Relaxed structures from a DFT study of Be on In's site at the antiphase boundary on (110) in InP (F-43m)

They can include metastable forms and reference structures, such as a clean host or a free molecule. Learned potentials proposed many of the starting structures, and made any amorphous part.

A guest at one site (BeIn95P96, charge -1), relaxed in r2SCAN:
192
Lattice="0 11.8138 0 -12.5304 0 0 0 0 33.4291" pbc="T T T"
P -8.362 4.773 1.03
P -4.167 4.773 1.03
P 0.001 4.766 1.022
P -8.351 10.657 1.016
P -4.179 10.657 1.016
In -10.444 3.283 1.107
In -6.264 3.303 1.108
In -2.085 3.283 1.107
In -10.447 9.187 1.114
In -6.264 9.176 1.109
In -2.082 9.187 1.114
P 0.001 10.67 1.064
In -8.356 0.337 3.093
In -4.173 0.337 3.093
In -8.382 6.242 3.132
In -4.147 6.242 3.132
In 0.001 6.239 3.117
In 0.001 0.303 3.191
P -10.448 1.8 3.185
P -6.265 1.81 3.184
P -2.081 1.8 3.185
P -10.462 7.747 3.23
P -6.264 7.69 3.2
P -2.067 7.747 3.23
P -8.384 4.727 5.179
P -4.145 4.727 5.179
P 0.001 4.743 5.17
P -8.353 10.668 5.155
P -4.176 10.668 5.155
In -10.471 3.224 5.339
In -2.058 3.224 5.339
In -6.265 3.3 5.292
In -6.265 9.207 5.283
In -10.501 9.286 5.325
In -2.028 9.286 5.325
P 0.001 10.854 5.412
Be 0.001 0.332 7.203
In -8.419 0.192 7.329
In -4.11 0.192 7.329
P -10.646 1.555 7.347
P -1.883 1.555 7.347
In -8.372 6.098 7.334
In -4.158 6.098 7.334
In 0.001 6.104 7.334
P -6.265 1.692 7.351
P -10.444 7.649 7.357
P -6.265 7.616 7.355
P -2.085 7.649 7.357
In 0.001 10.424 9.036
P -10.481 2.64 9.29
P -2.049 2.64 9.29
P -6.265 2.7 9.328
In -8.39 4.195 9.325
In -4.14 4.195 9.325
In 0.001 4.222 9.348
P -6.265 8.613 9.338
P -10.51 8.683 9.318
P -2.019 8.683 9.318
In -8.37 10.137 9.353
In -4.159 10.137 9.353
In -10.473 1.116 11.406
In -6.265 1.122 11.411
In -2.057 1.116 11.406
In -6.265 7 11.39
In -10.458 7.07 11.368
In -2.072 7.07 11.368
P -8.38 5.56 11.499
P -4.149 5.56 11.499
P 0.001 5.573 11.521
P 0 11.438 11.452
P -8.359 11.482 11.531
P -4.17 11.482 11.531
P -10.445 2.621 13.505
P -6.265 2.633 13.505
P -2.085 2.621 13.505
P -10.442 8.525 13.503
P -6.265 8.511 13.494
P -2.087 8.525 13.503
In 0 10.009 13.55
In -8.362 4.104 13.585
In -4.168 4.104 13.585
In 0 4.104 13.594
In -8.351 9.997 13.591
In -4.178 9.997 13.591
In -10.444 1.143 15.594
In -2.086 1.143 15.594
In -6.265 1.151 15.595
In -10.443 7.056 15.596
In -6.265 7.052 15.597
In -2.087 7.056 15.596
P -8.355 5.577 15.679
P -4.175 5.577 15.679
P 0 5.578 15.686
P -8.351 11.482 15.679
P -4.179 11.482 15.679
P 0 11.476 15.66
P -10.442 2.619 17.698
P -6.265 2.623 17.7
P -2.088 2.619 17.698
P -10.441 8.531 17.699
P -6.265 8.529 17.699
P -2.088 8.531 17.699
In -8.355 4.1 17.768
In -4.175 4.1 17.768
In 0 4.099 17.771
In -8.352 10.009 17.77
In -4.177 10.009 17.77
In 0 10.01 17.758
In -10.442 1.143 19.777
In -6.265 1.145 19.778
In -2.087 1.143 19.777
In -6.265 7.05 19.776
In -10.442 7.052 19.776
In -2.087 7.052 19.776
P -8.354 5.573 19.876
P -4.175 5.573 19.876
P 0 5.573 19.878
P -8.353 11.481 19.878
P -4.177 11.481 19.878
P 0 11.479 19.872
P -10.442 2.611 21.863
P -6.265 2.613 21.863
P -2.088 2.611 21.863
P -10.442 8.519 21.863
P -6.265 8.518 21.862
P -2.088 8.519 21.863
In -8.354 4.082 21.973
In -4.176 4.082 21.973
In 0 4.082 21.974
In -8.353 9.988 21.974
In -4.177 9.988 21.974
In 0 9.99 21.972
In -10.442 1.29 24.048
In -6.265 1.291 24.047
In -2.088 1.29 24.048
In -10.442 7.198 24.048
In -6.265 7.197 24.047
In -2.088 7.198 24.048
P -8.354 5.656 24.069
P -4.176 5.656 24.069
P 0 5.656 24.069
P -8.353 11.563 24.069
P -4.177 11.563 24.069
P 0 11.562 24.071
In -10.442 3.14 26.087
In -6.265 3.142 26.087
In -2.087 3.14 26.087
P -8.354 4.682 26.065
P -4.176 4.682 26.065
P 0 4.683 26.065
In -10.442 9.047 26.088
In -6.265 9.046 26.087
In -2.088 9.047 26.088
P -8.353 10.588 26.064
P -4.177 10.588 26.064
P 0 10.588 26.068
In -8.353 0.349 28.159
In -4.177 0.349 28.159
In 0.001 0.346 28.169
In -8.354 6.256 28.162
In -4.175 6.256 28.162
In 0.001 6.256 28.161
P -10.442 1.817 28.27
P -6.265 1.819 28.271
P -2.087 1.817 28.27
P -10.442 7.727 28.274
P -6.265 7.724 28.271
P -2.087 7.727 28.274
P -8.355 4.762 30.257
P -4.174 4.762 30.257
P 0.001 4.762 30.255
P -8.352 10.672 30.255
P -4.177 10.672 30.255
P 0.001 10.676 30.273
In -10.443 3.282 30.357
In -6.265 3.287 30.356
In -2.087 3.282 30.357
In -10.442 9.197 30.36
In -6.265 9.193 30.355
In -2.087 9.197 30.36
In -8.35 0.33 32.364
In -4.179 0.33 32.364
In 0.001 0.327 32.394
P -10.441 1.806 32.435
P -6.265 1.816 32.438
P -2.089 1.806 32.435
In -8.356 6.237 32.364
In -4.173 6.237 32.364
In 0.001 6.237 32.361
P -10.443 7.717 32.436
P -6.265 7.711 32.429
P -2.086 7.717 32.436

A guest at one site (BeIn95P96, charge -1), relaxed in r2SCAN:
192
Lattice="0 11.8138 0 -12.5304 0 0 0 0 33.4291" pbc="T T T"
P -12.524 4.748 1.027
P -8.361 4.748 1.027
P -4.177 4.754 1.015
P -4.177 10.637 1.032
In -6.27 3.281 1.1
In -2.084 3.281 1.1
In -10.442 9.19 1.114
In -6.293 9.185 1.133
In -2.061 9.185 1.133
P -12.515 10.691 1.056
P -8.369 10.691 1.056
In -10.442 3.26 1.204
In -4.177 0.341 3.091
In -12.463 0.407 3.128
In -8.421 0.407 3.128
In -4.177 6.23 3.106
P -6.271 1.804 3.186
P -2.083 1.804 3.186
In -12.496 6.158 3.167
In -8.389 6.158 3.167
P -10.442 7.694 3.187
P -6.296 7.664 3.201
P -2.058 7.664 3.201
P -10.442 1.957 3.417
P -8.354 10.674 5.15
P -4.177 10.662 5.149
P 0 10.674 5.15
Be -10.442 3.314 5.243
P -12.298 4.586 5.157
P -8.586 4.586 5.157
P -4.177 4.725 5.154
In -6.35 3.328 5.267
In -2.004 3.328 5.267
In -10.442 9.21 5.262
In -6.273 9.205 5.26
In -2.081 9.205 5.26
P -10.442 1.903 7.13
In -12.499 6.041 7.247
In -8.386 6.041 7.247
In -4.177 0.202 7.314
In -12.446 0.27 7.281
In -8.439 0.27 7.281
P -6.275 1.724 7.343
P -2.079 1.724 7.343
In -4.177 6.092 7.303
P -10.442 7.621 7.336
P -6.286 7.601 7.316
P -2.068 7.601 7.316
P -10.442 2.713 9.227
P -6.268 2.709 9.331
P -2.086 2.709 9.331
In -4.177 4.245 9.342
In -12.525 4.252 9.33
In -8.36 4.252 9.33
P -10.442 8.613 9.319
P -6.293 8.613 9.294
P -2.061 8.613 9.294
In -4.177 10.13 9.318
In -12.509 10.186 9.295
In -8.376 10.186 9.295
In -10.442 1.143 11.331
In -6.264 1.123 11.399
In -2.09 1.124 11.399
In -10.442 7.04 11.399
In -6.276 7.047 11.39
In -2.079 7.047 11.39
P -8.356 5.57 11.524
P -4.177 5.587 11.522
P 0.001 5.57 11.524
P -12.527 11.477 11.51
P -8.358 11.477 11.51
P -4.177 11.461 11.513
P -10.442 2.614 13.472
P -6.262 2.622 13.504
P -2.092 2.622 13.504
P -10.442 8.531 13.508
P -6.269 8.532 13.504
P -2.085 8.532 13.504
In -12.528 4.095 13.592
In -8.357 4.095 13.592
In -4.177 4.107 13.592
In -12.527 10.013 13.588
In -8.357 10.013 13.588
In -4.177 10.005 13.595
In -10.442 1.153 15.582
In -6.264 1.152 15.601
In -2.09 1.152 15.601
In -10.442 7.056 15.601
In -6.268 7.057 15.598
In -2.085 7.057 15.598
P -8.355 5.575 15.682
P -4.177 5.581 15.684
P 0.001 5.575 15.682
P -8.354 11.488 15.68
P -4.177 11.485 15.683
P 0 11.488 15.68
P -10.442 2.622 17.693
P -6.264 2.625 17.704
P -2.089 2.625 17.704
P -10.442 8.532 17.703
P -6.267 8.531 17.701
P -2.087 8.531 17.701
In -12.529 4.103 17.775
In -8.355 4.103 17.775
In -4.177 4.105 17.776
In -8.354 10.013 17.772
In -4.177 10.009 17.775
In 0.001 10.013 17.772
In -10.442 1.148 19.779
In -6.264 1.147 19.783
In -2.089 1.147 19.784
In -10.442 7.054 19.784
In -6.266 7.054 19.783
In -2.087 7.054 19.783
P -8.354 5.575 19.882
P -4.176 5.577 19.882
P 0.001 5.575 19.882
P -8.353 11.483 19.88
P -4.176 11.481 19.881
P 0.001 11.483 19.88
P -10.441 2.612 21.868
P -6.264 2.614 21.868
P -2.088 2.614 21.868
P -10.441 8.521 21.868
P -6.266 8.52 21.868
P -2.087 8.52 21.868
In -8.353 4.083 21.982
In -4.176 4.085 21.981
In 0.001 4.083 21.982
In -8.354 9.992 21.981
In -4.176 9.99 21.981
In 0.001 9.992 21.981
In -10.441 1.294 24.059
In -6.264 1.292 24.055
In -2.089 1.292 24.055
P -12.529 5.656 24.076
P -8.354 5.656 24.076
P -4.176 5.659 24.075
In -10.441 7.199 24.056
In -6.266 7.2 24.056
In -2.086 7.2 24.056
P -8.353 11.565 24.076
P -4.176 11.562 24.075
P 0.001 11.565 24.076
In -10.441 3.139 26.107
In -6.264 3.142 26.095
In -2.089 3.141 26.095
P -8.353 4.681 26.072
P -4.176 4.684 26.07
P 0.001 4.681 26.072
In -10.441 9.049 26.096
In -6.267 9.048 26.098
In -2.086 9.048 26.098
P -12.529 10.592 26.072
P -8.354 10.592 26.073
P -4.176 10.588 26.071
In -4.176 0.347 28.17
In -12.529 0.351 28.173
In -8.355 0.351 28.173
In -12.529 6.25 28.174
In -8.354 6.25 28.174
In -4.176 6.256 28.17
P -10.442 1.822 28.296
P -6.264 1.819 28.277
P -2.089 1.819 28.277
P -10.442 7.722 28.277
P -6.267 7.723 28.279
P -2.085 7.723 28.279
P -8.354 4.758 30.268
P -4.177 4.767 30.266
P 0.001 4.758 30.268
P -12.528 10.671 30.266
P -8.356 10.671 30.266
P -4.176 10.662 30.259
In -10.442 3.28 30.399
In -6.262 3.283 30.367
In -2.091 3.283 30.367
In -10.442 9.191 30.363
In -6.269 9.191 30.367
In -2.084 9.191 30.367
In -12.523 0.325 32.38
In -8.361 0.325 32.38
In -4.177 0.311 32.375
P -6.263 1.794 32.435
P -2.091 1.794 32.435
In -12.527 6.231 32.379
In -8.357 6.231 32.379
In -4.177 6.248 32.374
P -10.442 7.715 32.439
P -6.274 7.719 32.447
P -2.079 7.719 32.447
P -10.442 1.811 32.487

A guest at one site (BeIn95P96, charge -1), relaxed in r2SCAN:
192
Lattice="0 11.8138 0 -12.5304 0 0 0 0 33.4291" pbc="T T T"
P -8.387 4.716 1.028
P -4.142 4.716 1.028
P 0.001 4.741 1.01
P -8.358 10.664 1.016
P -4.172 10.664 1.016
In -6.265 3.285 1.1
In -6.265 9.199 1.097
In -10.511 9.272 1.129
In -2.019 9.272 1.129
In -10.479 3.207 1.154
In -2.051 3.207 1.154
P 0 10.841 1.261
Be 0.001 0.331 3.094
In -8.431 0.365 3.078
In -4.099 0.365 3.078
In -8.368 6.235 3.079
In -4.162 6.235 3.079
In 0 6.24 3.074
P -10.668 1.627 3.167
P -1.861 1.627 3.167
P -6.265 1.777 3.169
P -10.447 7.72 3.175
P -6.265 7.693 3.174
P -2.083 7.72 3.175
P 0.001 10.847 4.909
P -8.387 4.721 5.125
P -4.143 4.721 5.125
P 0 4.754 5.138
P -8.355 10.672 5.136
P -4.174 10.672 5.136
In -10.48 3.223 5.174
In -2.05 3.223 5.174
In -6.265 3.301 5.235
In -6.265 9.213 5.248
In -10.513 9.295 5.212
In -2.016 9.295 5.212
In 0 0.163 7.196
In -8.355 0.193 7.305
In -4.175 0.193 7.305
P -10.449 1.717 7.327
P -6.265 1.731 7.336
P -2.081 1.717 7.327
In -8.388 6.099 7.277
In -4.141 6.099 7.277
In 0 6.109 7.293
P -6.265 7.609 7.32
P -10.458 7.671 7.301
P -2.072 7.671 7.301
P -10.446 2.702 9.315
P -6.265 2.723 9.32
P -2.083 2.702 9.315
In -8.366 4.255 9.326
In -4.163 4.255 9.326
In 0.001 4.25 9.326
P -10.446 8.615 9.313
P -6.265 8.594 9.312
P -2.083 8.615 9.313
In -8.35 10.145 9.331
In -4.18 10.145 9.331
In 0 10.166 9.284
In -10.442 1.128 11.397
In -6.265 1.137 11.4
In -2.087 1.128 11.397
In -10.444 7.038 11.396
In -6.265 7.03 11.402
In -2.085 7.038 11.396
P -8.357 5.567 11.524
P -4.173 5.567 11.524
P 0 5.565 11.524
P -8.35 11.474 11.522
P -4.179 11.474 11.522
P 0.001 11.472 11.495
P -10.442 2.617 13.508
P -6.265 2.622 13.511
P -2.087 2.617 13.508
P -10.441 8.529 13.504
P -6.265 8.526 13.508
P -2.088 8.529 13.504
In -8.355 4.097 13.6
In -4.174 4.097 13.6
In 0 4.097 13.6
In -8.352 10.007 13.599
In -4.177 10.007 13.599
In 0.001 10.009 13.581
In -10.442 1.147 15.607
In -6.265 1.149 15.609
In -2.087 1.147 15.607
In -10.443 7.058 15.604
In -6.265 7.055 15.607
In -2.087 7.058 15.604
P -8.355 5.577 15.687
P -4.175 5.577 15.687
P 0.001 5.577 15.687
P -8.353 11.483 15.689
P -4.177 11.483 15.688
P 0.001 11.48 15.678
P -10.442 2.622 17.707
P -6.265 2.624 17.708
P -2.087 2.622 17.707
P -10.442 8.53 17.706
P -6.265 8.529 17.708
P -2.088 8.53 17.706
In -8.354 4.103 17.782
In -4.175 4.103 17.782
In 0.001 4.103 17.782
In -8.353 10.009 17.783
In -4.177 10.009 17.783
In 0.001 10.01 17.777
In -10.442 1.145 19.79
In -6.265 1.146 19.79
In -2.087 1.145 19.79
In -10.442 7.054 19.79
In -6.265 7.052 19.79
In -2.087 7.054 19.79
P -8.354 5.574 19.887
P -4.175 5.574 19.887
P 0 5.574 19.886
P -8.353 11.481 19.887
P -4.176 11.481 19.887
P 0 11.48 19.886
P -10.442 2.612 21.873
P -6.265 2.615 21.872
P -2.087 2.612 21.873
P -10.442 8.521 21.874
P -6.265 8.519 21.873
P -2.088 8.521 21.874
In -8.354 4.084 21.989
In -4.175 4.084 21.989
In 0.001 4.084 21.989
In -8.353 9.99 21.989
In -4.177 9.99 21.989
In 0.001 9.992 21.992
In -10.442 1.293 24.064
In -6.265 1.295 24.062
In -2.088 1.293 24.064
P -8.354 5.658 24.081
P -4.175 5.658 24.081
P 0 5.659 24.079
In -10.442 7.202 24.065
In -6.265 7.2 24.063
In -2.088 7.202 24.065
P -8.353 11.565 24.079
P -4.177 11.565 24.079
P 0 11.564 24.089
In -10.443 3.141 26.105
In -6.265 3.144 26.103
In -2.087 3.141 26.105
P -8.355 4.683 26.077
P -4.175 4.683 26.077
P 0 4.683 26.074
In -10.442 9.053 26.106
In -6.265 9.051 26.103
In -2.087 9.053 26.106
P -8.352 10.593 26.075
P -4.177 10.593 26.075
P 0 10.594 26.089
In -8.35 0.35 28.179
In -4.179 0.35 28.179
In 0 0.345 28.209
In -8.357 6.257 28.178
In -4.172 6.257 28.178
In 0 6.257 28.174
P -10.441 1.818 28.286
P -6.265 1.827 28.286
P -2.088 1.818 28.286
P -10.444 7.729 28.285
P -6.265 7.721 28.279
P -2.086 7.729 28.285
P -8.362 4.773 30.275
P -4.167 4.773 30.275
P 0 4.768 30.265
P -8.35 10.661 30.262
P -4.179 10.661 30.262
P 0 10.679 30.316
In -10.445 3.286 30.375
In -6.265 3.304 30.372
In -2.084 3.286 30.375
In -10.448 9.194 30.377
In -6.265 9.179 30.374
In -2.081 9.194 30.377
In -8.356 0.331 32.365
In -4.173 0.331 32.365
P -10.447 1.798 32.436
P -6.265 1.806 32.429
P -2.083 1.798 32.436
In -8.381 6.239 32.396
In -4.148 6.239 32.396
In 0 6.244 32.374
P -6.265 7.69 32.448
In 0 0.304 32.473
P -10.458 7.744 32.471
P -2.071 7.745 32.471

A guest at one site (BeIn95P96, charge -1), relaxed in r2SCAN:
192
Lattice="0 11.8138 0 -12.5304 0 0 0 0 33.4291" pbc="T T T"
P -12.302 4.58 1.001
P -8.58 4.58 1.001
P -4.176 4.728 1.002
P -4.176 10.647 1
P -12.526 10.67 1.001
P -8.357 10.67 1.001
Be -10.441 3.285 1.054
In -6.343 3.315 1.073
In -2.009 3.315 1.073
In -10.441 9.19 1.078
In -6.278 9.185 1.077
In -2.074 9.185 1.077
P -10.441 1.981 2.909
In -12.46 0.415 3.025
In -8.423 0.415 3.025
In -12.492 6.162 2.996
In -8.391 6.162 2.996
In -4.176 0.343 3.057
In -4.176 6.24 3.052
P -6.299 7.67 3.146
P -2.053 7.67 3.146
P -6.27 1.806 3.156
P -2.083 1.806 3.156
P -10.441 7.694 3.162
In -10.441 3.275 5.133
P -12.524 4.763 5.133
P -8.359 4.763 5.133
P -4.176 4.768 5.137
P -12.512 10.71 5.095
P -8.37 10.71 5.095
P -4.176 10.654 5.119
In -6.269 3.304 5.237
In -2.083 3.304 5.237
In -10.441 9.218 5.228
In -6.293 9.213 5.207
In -2.059 9.213 5.207
In -12.523 0.188 7.29
In -8.36 0.188 7.29
In -4.176 0.179 7.293
P -10.442 1.731 7.292
P -6.264 1.722 7.331
P -2.089 1.722 7.331
In -12.526 6.101 7.296
In -8.357 6.101 7.296
In -4.176 6.114 7.299
P -10.442 7.645 7.332
P -6.272 7.647 7.324
P -2.08 7.647 7.324
P -10.442 2.704 9.293
P -6.262 2.705 9.322
P -2.09 2.705 9.322
In -8.353 4.247 9.329
In 0.001 4.247 9.329
In -4.176 4.253 9.334
P -10.441 8.614 9.329
P -6.268 8.614 9.323
P -2.085 8.614 9.323
In -12.529 10.158 9.335
In -8.354 10.158 9.335
In -4.176 10.152 9.339
In -10.442 1.136 11.393
In -6.264 1.132 11.409
In -2.089 1.132 11.409
In -10.442 7.033 11.409
In -6.267 7.035 11.407
In -2.086 7.035 11.407
P -8.354 5.562 11.527
P -4.176 5.567 11.53
P 0.001 5.562 11.527
P -8.354 11.478 11.527
P -4.176 11.474 11.53
P 0.001 11.478 11.527
P -10.442 2.619 13.509
P -6.264 2.621 13.517
P -2.088 2.621 13.517
P -10.442 8.527 13.514
P -6.266 8.527 13.513
P -2.086 8.527 13.513
In -8.354 4.098 13.608
In -4.176 4.1 13.609
In 0.001 4.098 13.608
In -12.529 10.008 13.605
In -8.354 10.008 13.605
In -4.176 10.004 13.607
In -10.442 1.149 15.613
In -6.264 1.148 15.616
In -2.088 1.148 15.616
In -10.442 7.056 15.615
In -6.266 7.056 15.615
In -2.087 7.056 15.615
P -8.354 5.576 15.694
P -4.176 5.578 15.695
P 0.001 5.576 15.694
P -8.353 11.483 15.693
P -4.176 11.482 15.694
P 0.001 11.483 15.693
P -10.442 2.621 17.715
P -6.265 2.623 17.714
P -2.088 2.623 17.714
P -10.442 8.53 17.714
P -6.266 8.53 17.714
P -2.087 8.53 17.714
In -8.354 4.102 17.791
In -4.176 4.103 17.791
In 0.001 4.102 17.791
In -8.354 10.01 17.79
In -4.176 10.008 17.79
In 0.001 10.01 17.79
In -10.442 1.146 19.803
In -6.264 1.145 19.798
In -2.088 1.145 19.798
In -10.442 7.053 19.799
In -6.266 7.053 19.799
In -2.087 7.053 19.799
P -8.354 5.573 19.894
P -4.176 5.575 19.893
P 0.001 5.573 19.894
P -8.353 11.481 19.894
P -4.176 11.48 19.893
P 0.001 11.481 19.894
P -10.442 2.611 21.888
P -6.264 2.613 21.878
P -2.088 2.613 21.878
P -10.441 8.519 21.881
P -6.266 8.52 21.881
P -2.086 8.52 21.881
In -8.353 4.082 21.998
In -4.176 4.084 21.997
In 0.001 4.082 21.998
In -12.529 9.992 21.999
In -8.354 9.992 21.999
In -4.176 9.989 21.997
In -10.441 1.299 24.087
In -6.263 1.295 24.07
In -2.089 1.295 24.07
P -12.529 5.654 24.088
P -8.354 5.653 24.088
P -4.176 5.66 24.085
In -10.441 7.198 24.072
In -6.267 7.199 24.072
In -2.085 7.199 24.072
P -8.354 11.569 24.087
P -4.176 11.564 24.085
P 0.001 11.569 24.087
In -10.441 3.14 26.142
In -6.261 3.144 26.111
In -2.092 3.144 26.111
P -8.353 4.682 26.086
P -4.176 4.692 26.084
P 0 4.682 26.086
In -6.27 9.05 26.111
In -2.083 9.05 26.111
In -10.441 9.051 26.108
P -12.528 10.593 26.081
P -8.355 10.593 26.081
P -4.176 10.584 26.077
In -12.523 0.348 28.189
In -8.36 0.348 28.189
In -4.176 0.333 28.186
In -12.526 6.254 28.19
In -8.357 6.254 28.19
In -4.176 6.272 28.185
P -10.441 1.823 28.33
P -6.262 1.807 28.282
P -2.09 1.807 28.282
P -10.441 7.73 28.286
P -6.274 7.734 28.294
P -2.079 7.734 28.294
P -12.522 4.751 30.266
P -8.361 4.751 30.266
P -4.176 4.759 30.257
P -4.176 10.642 30.275
P -12.514 10.697 30.298
P -8.368 10.697 30.298
In -6.269 3.287 30.362
In -2.083 3.287 30.362
In -10.441 9.198 30.376
In -6.292 9.193 30.393
In -2.06 9.193 30.393
In -10.441 3.262 30.458
In -4.176 0.336 32.357
In -12.461 0.408 32.391
In -8.422 0.408 32.391
P -6.268 1.802 32.429
P -2.084 1.802 32.429
In -12.495 6.159 32.424
In -8.388 6.159 32.424
In -4.176 6.234 32.366
P -10.441 7.695 32.429
P -6.296 7.668 32.442
P -2.056 7.668 32.442
P -10.441 1.965 32.652
